Relaxed structures from a DFT study of interstitial F at the (101) twin boundary in MnP-type NiSi

They can include metastable forms and reference structures, such as a clean host or a free molecule. Learned potentials proposed many of the starting structures, and made any amorphous part.

A periodic cell (112 Ni and 112 Si atoms), relaxed in r2SCAN with the first 40 atoms held:
224
Lattice="6.6893 7.5588 0 -6.6893 7.5588 0 0 0 26.6576" pbc="T T T"
Si -4.18 5.128 0.208
Si 2.509 5.129 0.208
Si -0.836 4.463 0.3
Ni -2.244 6.385 0.345
Ni 0.572 6.385 0.345
Ni 4.445 6.385 0.345
Si -0.836 12.023 0.3
Ni 0.572 13.943 0.345
Ni -2.636 4.137 1.7
Ni 0.964 4.137 1.699
Ni -2.636 11.696 1.7
Ni 0.964 11.696 1.699
Si 0.841 1.821 1.822
Ni -4.182 7.773 1.778
Ni 2.507 7.773 1.778
Si -2.514 9.378 1.822
Si 0.841 9.38 1.822
Si 4.175 9.378 1.822
Ni -0.835 7.816 1.908
Ni 5.854 7.816 1.908
Ni -0.835 4.036 24.75
Ni -0.835 11.595 24.75
Si -2.514 5.599 24.836
Si 0.841 5.6 24.835
Si 4.175 5.599 24.836
Si 0.841 13.159 24.835
Ni 2.507 3.994 24.88
Ni 2.507 11.553 24.88
Ni -5.725 7.917 24.958
Ni -2.636 7.916 24.958
Ni 0.964 7.916 24.958
Ni 4.053 7.916 24.958
Ni -2.244 2.605 26.313
Ni 0.572 2.605 26.313
Ni -2.244 10.165 26.313
Ni 0.572 10.164 26.313
Si -0.836 8.243 26.357
Si 5.853 8.243 26.357
Si -4.18 8.908 26.449
Si 2.509 8.908 26.449
Si -2.506 6.307 2.582
Si 0.83 6.305 2.583
Si 4.178 6.306 2.582
Si 0.829 13.863 2.582
Si -0.836 4.375 3.194
Si -0.842 11.933 3.189
Si 2.506 4.412 3.316
Si 2.507 11.97 3.307
Si -4.186 8.867 3.82
Si 2.504 8.871 3.824
Si -0.841 1.311 3.877
Si -0.844 8.869 3.88
Ni -2.507 2.877 4.016
Ni 0.828 2.875 4.019
Ni -2.512 10.432 4.021
Ni 0.825 10.435 4.014
Ni -4.185 6.615 4.125
Ni -0.84 6.581 4.139
Ni 2.502 6.619 4.133
Ni -0.844 14.14 4.133
Ni -5.851 8.228 5.442
Ni 0.834 8.23 5.446
Ni 4.17 8.232 5.446
Ni -0.837 4.389 5.504
Ni 2.501 4.391 5.545
Ni -2.525 8.23 5.451
Ni -0.848 11.937 5.493
Ni 2.505 11.935 5.528
Si -2.513 5.965 5.68
Si 0.83 5.975 5.699
Si 4.178 5.971 5.689
Si 0.826 13.514 5.664
Si -2.507 2.88 6.285
Si 0.831 2.878 6.283
Si -2.523 10.437 6.29
Si 0.819 10.433 6.28
Si -0.845 0.957 7.005
Si -4.192 8.524 7.021
Si -0.845 8.503 7.014
Si 2.503 8.513 7.014
Si -4.192 5.419 7.625
Si -0.876 12.959 7.644
Si -0.82 5.425 7.66
Si 2.493 5.438 7.659
Ni -5.877 7.001 7.749
Ni -0.826 3.169 7.848
Ni -2.524 7.008 7.786
Ni 0.83 7.013 7.814
Ni 4.177 7.007 7.807
Ni -0.854 10.709 7.85
Ni 2.496 10.713 7.847
Ni 2.488 3.171 7.868
Ni -2.511 4.812 9.161
Ni 0.88 4.83 9.248
Ni 4.104 4.824 9.221
Ni 0.823 12.329 9.156
Ni -0.817 0.965 9.266
Ni -4.223 8.548 9.279
Ni -0.864 8.522 9.272
Ni 2.511 8.524 9.265
Si -2.536 10.095 9.446
Si 0.821 10.059 9.44
Si 4.188 10.076 9.402
Si 0.818 2.571 9.499
Si -5.852 6.966 9.965
Si -2.602 7.03 10.053
Si 0.834 7.018 10.098
Si 4.236 7.016 10.089
Si -4.189 5.094 10.717
Si -0.858 12.655 10.719
Si -0.864 5.145 10.758
Si 2.482 5.115 11.122
Ni -2.515 3.578 11.367
Ni -2.496 11.169 11.417
Ni 0.825 11.171 11.433
Si -0.858 1.998 11.496
Ni 0.754 3.641 11.51
Ni -0.925 7.315 11.543
Ni 2.557 7.349 11.537
Si -4.203 9.631 11.532
Si -0.854 9.589 11.475
Si 2.512 9.608 11.465
Ni -4.342 7.29 11.595
Ni 6.034 7.263 11.599
Si 0.82 7.091 12.928
Ni -3.996 4.955 12.965
Ni -1.306 5.002 12.986
Si -2.598 6.925 13.03
Si 4.256 6.956 12.969
Ni -0.969 12.532 12.973
Si 0.86 13.987 13.157
Si 0.857 2.646 13.527
Si -2.524 3.019 13.548
Si 0.836 10.361 13.488
Ni -0.91 8.723 13.649
Ni 2.588 8.731 13.645
Si -2.484 10.613 13.569
Ni -0.966 1.187 13.675
Ni -4.032 8.753 13.688
Ni 0.948 4.973 13.805
Ni -0.771 3.414 15.041
Ni -0.749 10.974 15.041
Ni 2.435 10.969 15.04
Ni 2.482 3.378 15.094
Si -0.836 13.284 15.147
Si 2.562 5.629 15.239
Si -4.182 5.729 15.153
Si -0.818 5.699 15.189
Ni 0.889 7.247 15.163
Ni -5.856 7.333 15.194
Ni -2.492 7.307 15.22
Ni 4.143 7.26 15.176
Si -0.853 1.234 15.91
Si -4.165 8.79 15.947
Si -0.802 8.781 15.894
Si 2.508 8.803 15.903
Si 0.834 3.137 16.642
Si -2.51 3.161 16.554
Si -2.476 10.706 16.571
Si 0.843 10.693 16.632
Si -2.497 6.239 17.204
Si 0.853 6.205 17.228
Si 4.189 6.236 17.216
Si 0.838 13.79 17.188
Ni 2.54 4.644 17.411
Ni -0.848 4.658 17.381
Ni -0.833 12.229 17.368
Ni 2.521 12.234 17.364
Ni 0.822 0.933 17.483
Ni -2.473 8.512 17.481
Ni 0.845 8.477 17.466
Ni 4.179 8.508 17.461
Ni -2.507 3.175 18.846
Ni -4.177 6.889 18.791
Ni -0.823 6.882 18.809
Ni 2.516 6.888 18.811
Ni 5.855 6.884 18.801
Ni 0.835 3.172 18.88
Ni -2.496 10.726 18.858
Ni 0.841 10.741 18.872
Si -0.841 1.587 19.03
Si -0.822 9.144 19.032
Si -4.175 9.152 19.007
Si 2.513 9.153 19.009
Si -0.837 4.68 19.648
Si -0.833 12.243 19.64
Si 2.516 12.251 19.63
Si 2.518 4.679 19.661
Si -5.852 6.62 20.364
Si -2.502 6.62 20.366
Si 0.841 6.608 20.373
Si 4.189 6.613 20.375
Si 0.839 2.146 20.986
Si -2.502 9.708 20.977
Si 0.842 9.71 20.978
Si 4.186 9.714 20.97
Ni -4.176 8.125 21.119
Ni 2.514 8.129 21.122
Ni -2.517 4.417 21.207
Ni 0.84 4.411 21.217
Ni -0.827 8.126 21.164
Ni 5.854 8.127 21.164
Ni -2.501 11.97 21.215
Ni 0.849 11.976 21.204
Ni -0.839 2.785 22.522
Ni -0.832 10.341 22.521
Ni -4.178 10.38 22.528
Ni 2.51 10.378 22.525
Ni -5.856 6.637 22.631
Ni -2.504 6.636 22.634
Ni 0.833 6.635 22.638
Ni 4.189 6.635 22.64
Si -4.18 5.074 22.832
Si -0.839 5.074 22.775
Si 2.512 5.073 22.833
Si -0.83 12.631 22.774
Si -4.18 8.176 23.345
Si 2.509 8.175 23.346
Si -0.835 8.14 23.469
Si 5.854 8.142 23.469
Si 0.833 2.521 24.073
Si -2.504 10.08 24.074
Si 0.834 10.079 24.075
Si 4.184 10.08 24.075

A periodic cell (1 F, 112 Ni and 112 Si atoms), relaxed in r2SCAN with the first 40 atoms held:
225
Lattice="6.6893 7.5588 0 -6.6893 7.5588 0 0 0 26.6576" pbc="T T T"
Si -4.18 5.128 0.208
Si 2.509 5.129 0.208
Si -0.836 4.463 0.3
Ni -2.244 6.385 0.345
Ni 0.572 6.385 0.345
Ni 4.445 6.385 0.345
Si -0.836 12.023 0.3
Ni 0.572 13.943 0.345
Ni -2.636 4.137 1.7
Ni 0.964 4.137 1.699
Ni -2.636 11.696 1.7
Ni 0.964 11.696 1.699
Si 0.841 1.821 1.822
Ni -4.182 7.773 1.778
Ni 2.507 7.773 1.778
Si -2.514 9.378 1.822
Si 0.841 9.38 1.822
Si 4.175 9.378 1.822
Ni -0.835 7.816 1.908
Ni 5.854 7.816 1.908
Ni -0.835 4.036 24.75
Ni -0.835 11.595 24.75
Si -2.514 5.599 24.836
Si 0.841 5.6 24.835
Si 4.175 5.599 24.836
Si 0.841 13.159 24.835
Ni 2.507 3.994 24.88
Ni 2.507 11.553 24.88
Ni -5.725 7.917 24.958
Ni -2.636 7.916 24.958
Ni 0.964 7.916 24.958
Ni 4.053 7.916 24.958
Ni -2.244 2.605 26.313
Ni 0.572 2.605 26.313
Ni -2.244 10.165 26.313
Ni 0.572 10.164 26.313
Si -0.836 8.243 26.357
Si 5.853 8.243 26.357
Si -4.18 8.908 26.449
Si 2.509 8.908 26.449
Si -2.507 6.307 2.58
Si 0.835 6.304 2.582
Si 4.183 6.305 2.582
Si 0.828 13.863 2.583
Si -0.835 4.373 3.182
Si -0.837 11.932 3.192
Si 2.508 4.409 3.313
Si 2.506 11.969 3.305
Si -4.184 8.868 3.82
Si 2.508 8.867 3.822
Si -0.838 1.309 3.878
Si -0.836 8.869 3.876
Ni -2.506 2.874 4.01
Ni 0.83 2.873 4.016
Ni -2.505 10.432 4.016
Ni 0.831 10.431 4.017
Ni -4.185 6.615 4.123
Ni -0.836 6.579 4.129
Ni 2.51 6.615 4.131
Ni -0.842 14.138 4.137
Ni -5.85 8.226 5.445
Ni -2.514 8.225 5.435
Ni 0.844 8.226 5.445
Ni 4.175 8.22 5.442
Ni -0.835 4.372 5.482
Ni 2.513 4.383 5.541
Ni -0.838 11.941 5.499
Ni 2.507 11.93 5.526
Si -2.508 5.955 5.66
Si 0.834 5.96 5.675
Si 4.183 5.967 5.699
Si 0.836 13.52 5.676
Si -2.507 2.864 6.273
Si 0.834 2.873 6.282
Si -2.507 10.431 6.28
Si 0.831 10.431 6.284
Si -4.18 8.517 7.003
Si -0.839 8.511 6.999
Si 2.513 8.498 7.015
Si 5.848 8.492 7.01
Si -4.18 5.41 7.622
Si -0.841 5.403 7.607
Si -0.845 12.977 7.647
Si 2.514 5.427 7.657
Ni -0.841 3.145 7.842
Ni -5.844 6.998 7.782
Ni -2.511 6.998 7.754
Ni 0.82 6.999 7.781
Ni 4.181 6.992 7.827
Ni -0.847 10.718 7.847
Ni 2.512 10.706 7.847
Ni 2.514 3.162 7.852
Ni -2.506 4.758 9.162
Ni 0.827 4.793 9.164
Ni 4.18 4.803 9.243
Ni 0.842 12.352 9.164
Ni -0.825 0.952 9.264
Ni -4.153 8.517 9.261
Ni -0.866 8.517 9.261
Ni 2.499 8.512 9.264
Si 0.847 2.505 9.414
Si 4.182 10.047 9.444
Si 0.823 10.064 9.413
Si -2.51 10.098 9.453
Si -2.508 6.959 9.984
Si -5.774 7.014 10.052
Si 0.753 7.017 10.05
Si 4.18 6.999 10.117
Si -4.182 5.072 10.723
Si -0.834 5.074 10.725
Si 2.437 5.128 10.778
Si -0.768 12.686 10.778
Ni -2.509 3.594 11.442
Ni 0.839 3.556 11.391
Ni 0.83 11.116 11.39
Si -0.82 2.031 11.466
Ni 2.424 7.336 11.533
Ni 5.935 7.334 11.536
Si -4.182 9.548 11.515
Si -0.84 9.55 11.514
Si 2.488 9.592 11.465
Ni -2.512 11.119 11.473
Ni -4.04 7.239 11.608
Ni -0.978 7.24 11.609
Ni -4.332 4.926 12.975
Ni -0.685 4.927 12.976
F 4.177 5.585 12.997
Si -5.803 6.86 13.044
Si 0.785 6.86 13.044
Si 4.179 7.304 12.983
Ni 2.045 4.916 13.063
Si -2.509 6.385 13.148
Ni -0.375 12.477 13.062
Si -2.51 2.837 13.513
Si -2.509 10.069 13.521
Si 0.827 3.019 13.587
Si 0.845 10.58 13.586
Ni -0.722 1.159 13.668
Ni -4.374 8.708 13.688
Ni -0.641 8.71 13.687
Ni 2.392 8.718 13.668
Ni -0.909 3.417 15.055
Ni 2.61 3.4 15.052
Si -4.183 5.736 15.149
Ni -0.939 10.961 15.05
Ni 2.579 10.976 15.056
Si -0.838 5.734 15.151
Si 2.509 5.709 15.248
Ni -5.855 7.314 15.239
Ni -2.509 7.339 15.176
Ni 0.836 7.313 15.239
Ni 4.178 7.345 15.242
Si -0.841 13.27 15.248
Si -0.834 1.263 15.937
Si -4.185 8.807 15.935
Si -0.831 8.809 15.935
Si 2.505 8.822 15.938
Si -2.508 3.156 16.639
Si 0.846 3.167 16.565
Si 0.824 10.727 16.566
Si -2.508 10.705 16.654
Si -2.508 6.236 17.188
Si 0.846 6.245 17.216
Si 4.181 6.231 17.224
Si 0.825 13.804 17.215
Ni -0.823 4.683 17.367
Ni 2.499 4.664 17.404
Ni -0.827 12.223 17.404
Ni 2.496 12.243 17.366
Ni 0.834 0.968 17.492
Ni -2.506 8.497 17.486
Ni 0.835 8.527 17.492
Ni 4.182 8.515 17.5
Ni -4.184 6.895 18.794
Ni -0.834 6.892 18.799
Ni 2.508 6.896 18.816
Ni 5.851 6.893 18.821
Ni -2.509 3.186 18.876
Ni 0.836 3.185 18.859
Ni -2.509 10.743 18.889
Ni 0.83 10.744 18.86
Si -0.835 1.598 19.038
Si -4.182 9.161 19.023
Si -0.839 9.154 19.038
Si 2.504 9.165 19.025
Si -0.835 4.69 19.637
Si 2.507 12.255 19.632
Si 2.504 4.694 19.661
Si -0.832 12.248 19.665
Si -5.854 6.624 20.373
Si -2.506 6.622 20.364
Si 0.83 6.624 20.374
Si 4.183 6.621 20.379
Si 0.835 2.159 20.979
Si -2.508 9.713 20.99
Si 0.836 9.718 20.979
Si 4.182 9.715 20.987
Ni -4.18 8.129 21.123
Ni 2.509 8.133 21.128
Ni -2.514 4.421 21.207
Ni 0.833 4.421 21.215
Ni -0.836 8.132 21.167
Ni 5.854 8.134 21.17
Ni -2.514 11.978 21.223
Ni 0.851 11.981 21.215
Ni -0.837 2.788 22.525
Ni -0.836 10.347 22.526
Ni -4.183 10.384 22.531
Ni 2.507 10.383 22.531
Ni -5.855 6.64 22.638
Ni -2.505 6.64 22.634
Ni 0.827 6.64 22.639
Ni 4.185 6.639 22.643
Si -4.178 5.076 22.834
Si -0.841 5.076 22.777
Si 2.504 5.078 22.834
Si -0.833 12.637 22.778
Si -4.181 8.18 23.348
Si 2.507 8.178 23.349
Si -0.837 8.144 23.471
Si 5.854 8.143 23.472
Si 0.832 2.522 24.075
Si -2.507 10.082 24.076
Si 0.832 10.08 24.076
Si 4.183 10.081 24.076

A periodic cell (1 F, 112 Ni and 112 Si atoms), relaxed in r2SCAN with the first 40 atoms held:
225
Lattice="6.6893 7.5588 0 -6.6893 7.5588 0 0 0 26.6576" pbc="T T T"
Si -4.18 5.128 0.208
Si 2.509 5.129 0.208
Si -0.836 4.463 0.3
Ni -2.244 6.385 0.345
Ni 0.572 6.385 0.345
Ni 4.445 6.385 0.345
Si -0.836 12.023 0.3
Ni 0.572 13.943 0.345
Ni -2.636 4.137 1.7
Ni 0.964 4.137 1.699
Ni -2.636 11.696 1.7
Ni 0.964 11.696 1.699
Si 0.841 1.821 1.822
Ni -4.182 7.773 1.778
Ni 2.507 7.773 1.778
Si -2.514 9.378 1.822
Si 0.841 9.38 1.822
Si 4.175 9.378 1.822
Ni -0.835 7.816 1.908
Ni 5.854 7.816 1.908
Ni -0.835 4.036 24.75
Ni -0.835 11.595 24.75
Si -2.514 5.599 24.836
Si 0.841 5.6 24.835
Si 4.175 5.599 24.836
Si 0.841 13.159 24.835
Ni 2.507 3.994 24.88
Ni 2.507 11.553 24.88
Ni -5.725 7.917 24.958
Ni -2.636 7.916 24.958
Ni 0.964 7.916 24.958
Ni 4.053 7.916 24.958
Ni -2.244 2.605 26.313
Ni 0.572 2.605 26.313
Ni -2.244 10.165 26.313
Ni 0.572 10.164 26.313
Si -0.836 8.243 26.357
Si 5.853 8.243 26.357
Si -4.18 8.908 26.449
Si 2.509 8.908 26.449
Si -2.504 6.308 2.581
Si 0.838 6.305 2.582
Si 4.186 6.305 2.581
Si 0.83 13.865 2.582
Si -0.833 4.374 3.182
Si -0.835 11.935 3.192
Si 2.514 4.411 3.314
Si 2.506 11.973 3.307
Si -4.173 8.872 3.82
Si 2.509 8.87 3.819
Si -0.834 1.317 3.877
Si -0.83 8.866 3.876
Ni -2.506 2.879 4.009
Ni 0.838 2.878 4.011
Ni -2.495 10.434 4.019
Ni 0.832 10.435 4.017
Ni -4.182 6.619 4.125
Ni -0.829 6.579 4.129
Ni 2.517 6.616 4.131
Ni -0.837 14.145 4.137
Ni -5.838 8.235 5.437
Ni -2.5 8.229 5.442
Ni 0.85 8.228 5.445
Ni 4.174 8.232 5.439
Ni -0.827 4.38 5.481
Ni 2.528 4.387 5.542
Ni -0.828 11.948 5.502
Ni 2.508 11.943 5.531
Si -2.502 5.959 5.66
Si 0.848 5.961 5.674
Si 4.192 5.976 5.699
Si 0.841 13.533 5.683
Si -2.511 2.879 6.274
Si 0.853 2.882 6.276
Si -2.481 10.437 6.284
Si 0.836 10.434 6.28
Si -0.832 0.951 6.984
Si -4.172 8.521 7
Si -0.823 8.518 7.016
Si 2.519 8.513 7.019
Si -4.204 5.421 7.645
Si -0.829 5.419 7.604
Si -0.829 12.986 7.644
Si 2.557 5.425 7.672
Ni -2.505 7.009 7.75
Ni -0.83 3.159 7.822
Ni -5.846 7.011 7.795
Ni 0.849 7.008 7.773
Ni 4.196 7.006 7.815
Ni 2.545 3.17 7.852
Ni -0.816 10.726 7.868
Ni 2.496 10.721 7.851
Ni -2.509 4.791 9.133
Ni 0.853 4.806 9.143
Ni -0.824 0.98 9.225
Ni 0.8 12.386 9.224
Ni -4.141 8.534 9.256
Ni 2.502 8.517 9.28
Ni -0.814 8.556 9.283
Ni -2.398 12.371 9.295
Si 0.855 2.52 9.384
Si 4.181 10.07 9.397
Si -2.486 10.108 9.466
Si 0.853 10.113 9.476
Si -2.467 6.992 9.978
Si 0.814 7.011 10.028
Si -5.783 7.048 10.064
Si 4.196 7.002 10.089
Si -4.158 5.115 10.727
Si -0.827 5.099 10.693
Si 2.485 5.139 10.734
Si -0.764 12.768 11.104
Si -0.82 2.106 11.417
Ni -2.494 3.591 11.367
Ni 0.857 3.592 11.367
Ni 5.889 7.457 11.475
Si -4.26 9.516 11.487
Si -0.854 9.611 11.536
Si 2.514 9.589 11.487
Ni -2.689 11.066 11.518
Ni 0.855 11.202 11.47
Ni -4.028 7.273 11.572
Ni -0.865 7.286 11.555
Ni 2.462 7.277 11.584
F -1.746 12.524 12.518
Si -5.847 6.953 12.896
Ni -3.817 4.92 12.954
Ni -0.825 4.937 12.955
Ni 2.142 4.939 13.001
Si 4.213 7.466 12.975
Si -2.416 6.714 13.116
Si 0.782 6.777 13.088
Si -2.507 2.955 13.517
Si 0.764 10.305 13.519
Ni -0.676 1.227 13.639
Si 0.835 3.086 13.562
Si -2.597 9.996 13.557
Ni -0.789 8.613 13.703
Ni -4.451 8.678 13.678
Ni 2.434 8.732 13.68
Ni 0.693 12.515 13.913
Ni 2.605 3.401 15.028
Ni 2.464 10.959 15.044
Ni -0.866 3.427 15.056
Si 2.565 5.711 15.13
Ni -0.931 10.89 15.088
Si -4.2 5.696 15.185
Si -0.841 5.747 15.154
Ni -5.954 7.214 15.182
Ni -2.559 7.325 15.221
Ni 0.861 7.309 15.238
Ni 4.228 7.287 15.179
Si -0.948 13.167 15.291
Si -0.831 1.275 15.907
Si -4.249 8.762 15.917
Si 2.511 8.8 15.932
Si -0.85 8.753 15.967
Si -2.536 3.16 16.585
Si 0.858 3.16 16.567
Si -2.531 10.667 16.65
Si 0.791 10.693 16.607
Si -2.532 6.211 17.204
Si 0.849 6.217 17.192
Si 4.164 6.232 17.242
Si 0.797 13.77 17.243
Ni -0.838 4.672 17.357
Ni 2.504 4.657 17.382
Ni -0.874 12.193 17.441
Ni 2.483 12.214 17.381
Ni 0.805 0.926 17.471
Ni -2.551 8.478 17.494
Ni 0.842 8.489 17.5
Ni 4.183 8.503 17.462
Ni -4.204 6.879 18.807
Ni -0.842 6.873 18.792
Ni 2.499 6.884 18.809
Ni 5.835 6.886 18.834
Ni -2.52 3.175 18.852
Ni 0.826 3.179 18.854
Ni -2.526 10.717 18.89
Ni 0.818 10.724 18.874
Si -0.848 1.591 19.025
Si -4.209 9.144 19.023
Si -0.851 9.131 19.032
Si 2.505 9.153 19.018
Si -0.845 4.678 19.63
Si 2.498 4.683 19.646
Si 2.499 12.239 19.643
Si -0.85 12.23 19.688
Si -2.514 6.615 20.364
Si 0.821 6.616 20.369
Si 4.17 6.608 20.384
Si 0.821 14.165 20.379
Si 0.827 2.152 20.971
Si -2.515 9.698 20.992
Si 0.826 9.703 20.987
Si 4.174 9.711 20.974
Ni -4.194 8.118 21.125
Ni 2.504 8.124 21.124
Ni -2.516 4.413 21.205
Ni 0.828 4.414 21.207
Ni -0.844 8.119 21.169
Ni 5.845 8.13 21.166
Ni -2.533 11.965 21.227
Ni 0.842 11.966 21.223
Ni -0.842 2.782 22.52
Ni -0.843 10.343 22.527
Ni -4.191 10.376 22.529
Ni 2.506 10.378 22.529
Ni -5.862 6.634 22.642
Ni -2.51 6.634 22.634
Ni 0.825 6.635 22.634
Ni 4.178 6.635 22.645
Si -4.182 5.072 22.833
Si -0.843 5.073 22.775
Si 2.497 5.072 22.835
Si -0.842 12.632 22.778
Si -4.184 8.175 23.349
Si 2.505 8.176 23.347
Si -0.839 8.14 23.471
Si 5.851 8.141 23.469
Si 0.828 2.519 24.075
Si -2.511 10.08 24.076
Si 0.83 10.079 24.074
Si 4.181 10.08 24.075

A periodic cell (112 Ni and 112 Si atoms), relaxed in r2SCAN with the first 40 atoms held:
224
Lattice="6.6893 7.5588 0 -6.6893 7.5588 0 0 0 26.6576" pbc="T T T"
Si -4.18 5.128 0.208
Si 2.509 5.129 0.208
Si -0.836 4.463 0.3
Ni -2.244 6.385 0.345
Ni 0.572 6.385 0.345
Ni 4.445 6.385 0.345
Si -0.836 12.023 0.3
Ni 0.572 13.943 0.345
Ni -2.636 4.137 1.7
Ni 0.964 4.137 1.699
Ni -2.636 11.696 1.7
Ni 0.964 11.696 1.699
Si 0.841 1.821 1.822
Ni -4.182 7.773 1.778
Ni 2.507 7.773 1.778
Si -2.514 9.378 1.822
Si 0.841 9.38 1.822
Si 4.175 9.378 1.822
Ni -0.835 7.816 1.908
Ni 5.854 7.816 1.908
Ni -0.835 4.036 24.75
Ni -0.835 11.595 24.75
Si -2.514 5.599 24.836
Si 0.841 5.6 24.835
Si 4.175 5.599 24.836
Si 0.841 13.159 24.835
Ni 2.507 3.994 24.88
Ni 2.507 11.553 24.88
Ni -5.725 7.917 24.958
Ni -2.636 7.916 24.958
Ni 0.964 7.916 24.958
Ni 4.053 7.916 24.958
Ni -2.244 2.605 26.313
Ni 0.572 2.605 26.313
Ni -2.244 10.165 26.313
Ni 0.572 10.164 26.313
Si -0.836 8.243 26.357
Si 5.853 8.243 26.357
Si -4.18 8.908 26.449
Si 2.509 8.908 26.449
Si -2.507 6.307 2.583
Si 0.835 6.305 2.581
Si 4.186 6.306 2.582
Si 0.832 13.864 2.584
Si -0.836 4.375 3.184
Si -0.835 11.934 3.195
Si 2.513 4.409 3.311
Si 2.507 11.97 3.315
Si -4.177 8.87 3.825
Si 2.51 8.87 3.82
Si -0.834 1.312 3.88
Si -0.834 8.867 3.877
Ni -2.504 2.876 4.016
Ni 0.834 2.876 4.015
Ni -2.499 10.433 4.022
Ni 0.831 10.434 4.019
Ni -4.181 6.617 4.134
Ni -0.834 6.579 4.13
Ni 2.513 6.617 4.127
Ni -0.835 14.142 4.139
Ni -5.842 8.23 5.447
Ni 0.847 8.228 5.442
Ni 4.178 8.232 5.446
Ni -0.832 4.377 5.486
Ni 2.522 4.378 5.535
Ni -2.504 8.229 5.451
Ni -0.829 11.949 5.505
Ni 2.509 11.95 5.544
Si -2.501 5.965 5.679
Si 0.844 5.956 5.665
Si 4.186 5.972 5.69
Si 0.838 13.534 5.698
Si -2.507 2.881 6.286
Si 0.844 2.875 6.28
Si -2.492 10.436 6.29
Si 0.833 10.437 6.283
Si -0.833 0.949 7.01
Si -4.174 8.509 7.019
Si -0.826 8.516 7.016
Si 2.516 8.523 7.011
Si -0.83 5.412 7.612
Si -0.825 12.991 7.646
Si -4.203 5.431 7.672
Si 2.545 5.407 7.657
Ni 0.853 7.001 7.749
Ni -0.827 3.152 7.843
Ni -5.853 7.013 7.814
Ni -2.497 7.007 7.785
Ni 4.181 7.008 7.808
Ni 2.523 3.153 7.854
Ni -0.821 10.727 7.864
Ni 2.493 10.73 7.854
Ni -2.505 4.813 9.16
Ni 0.848 4.77 9.156
Ni 4.262 4.825 9.222
Ni 0.785 12.389 9.248
Ni -0.839 0.964 9.265
Ni -4.153 8.523 9.273
Ni -0.797 8.547 9.279
Ni 2.487 8.524 9.267
Si 0.848 2.499 9.439
Si -2.482 10.095 9.447
Si 4.173 10.075 9.401
Si 0.849 10.129 9.5
Si 0.83 6.966 9.965
Si -5.855 7.018 10.098
Si -2.417 7.028 10.054
Si 4.124 7.018 10.089
Si -0.829 5.095 10.717
Si 2.53 5.095 10.719
Si -4.155 5.143 10.757
Si -0.811 12.675 11.126
Ni -2.505 3.578 11.366
Ni 0.841 3.613 11.433
Ni -2.524 11.169 11.418
Si -0.846 2.048 11.464
Ni -4.097 7.314 11.543
Ni 5.8 7.351 11.538
Si -4.169 9.59 11.476
Si -0.819 9.63 11.532
Si 2.525 9.558 11.496
Ni 0.912 11.2 11.51
Ni -0.678 7.289 11.596
Ni 2.324 7.263 11.598
Si -5.841 7.093 12.929
Ni -3.713 5.001 12.986
Ni -1.022 4.957 12.965
Ni 2.64 4.971 12.973
Si -2.423 6.926 13.031
Si 4.101 6.953 12.969
Si 0.812 6.428 13.157
Si 0.835 2.802 13.488
Si -2.496 3.019 13.547
Si 0.814 10.204 13.526
Ni -0.918 1.173 13.645
Ni -4.107 8.723 13.649
Si -2.537 10.615 13.571
Ni 2.636 8.745 13.674
Ni -0.989 8.754 13.688
Ni 0.721 12.532 13.803
Ni -0.765 3.411 15.038
Ni 2.417 3.416 15.043
Ni 2.441 10.973 15.041
Si 2.503 5.726 15.146
Ni -0.812 10.937 15.094
Si -4.203 5.701 15.187
Si -0.841 5.729 15.154
Ni -5.911 7.247 15.163
Ni -2.527 7.308 15.221
Ni 0.833 7.333 15.193
Ni 4.217 7.26 15.175
Si -0.893 13.186 15.239
Si -0.838 1.245 15.902
Si -4.217 8.78 15.896
Si -0.854 8.791 15.947
Si 2.524 8.792 15.91
Si 0.824 3.134 16.633
Si -2.509 3.161 16.554
Si -2.542 10.706 16.571
Si 0.836 10.696 16.642
Si -2.521 6.24 17.204
Si 0.83 6.231 17.188
Si 4.171 6.235 17.215
Si 0.816 13.764 17.228
Ni -0.851 4.675 17.364
Ni 2.502 4.671 17.367
Ni -0.869 12.202 17.41
Ni 2.519 12.219 17.381
Ni -5.867 8.477 17.466
Ni -2.542 8.513 17.482
Ni 0.846 8.492 17.482
Ni 4.184 8.508 17.46
Ni -2.513 3.176 18.847
Ni -4.196 6.886 18.804
Ni -0.842 6.887 18.795
Ni 2.505 6.887 18.796
Ni 5.842 6.885 18.816
Ni 0.824 3.183 18.872
Ni -2.524 10.727 18.857
Ni 0.832 10.731 18.88
Si -0.845 1.586 19.022
Si -0.846 9.146 19.021
Si -4.201 9.152 19.018
Si 2.51 9.153 19.016
Si -0.845 4.687 19.635
Si 2.504 4.69 19.634
Si 2.507 12.246 19.644
Si -0.848 12.231 19.665
Si -2.511 6.621 20.366
Si 0.827 6.62 20.364
Si 4.176 6.613 20.374
Si 0.823 14.167 20.373
Si 0.829 2.151 20.978
Si -2.513 9.708 20.977
Si 0.832 9.705 20.986
Si 4.179 9.714 20.971
Ni -4.19 8.124 21.121
Ni 2.508 8.125 21.121
Ni -2.513 4.417 21.207
Ni 0.834 4.417 21.204
Ni -0.841 8.127 21.162
Ni 5.848 8.13 21.164
Ni -2.528 11.971 21.214
Ni 0.84 11.97 21.217
Ni -0.84 2.784 22.52
Ni -0.842 10.344 22.523
Ni -4.187 10.378 22.526
Ni 2.509 10.38 22.528
Ni -5.862 6.635 22.638
Ni -2.507 6.636 22.635
Ni 0.828 6.637 22.631
Ni 4.18 6.635 22.64
Si -4.182 5.074 22.832
Si -0.838 5.074 22.775
Si 2.501 5.073 22.832
Si -0.842 12.632 22.776
Si -4.183 8.176 23.346
Si 2.507 8.177 23.346
Si -0.838 8.141 23.467
Si 5.851 8.141 23.468
Si 0.83 2.52 24.075
Si -2.509 10.08 24.074
Si 0.831 10.08 24.073
Si 4.182 10.08 24.075
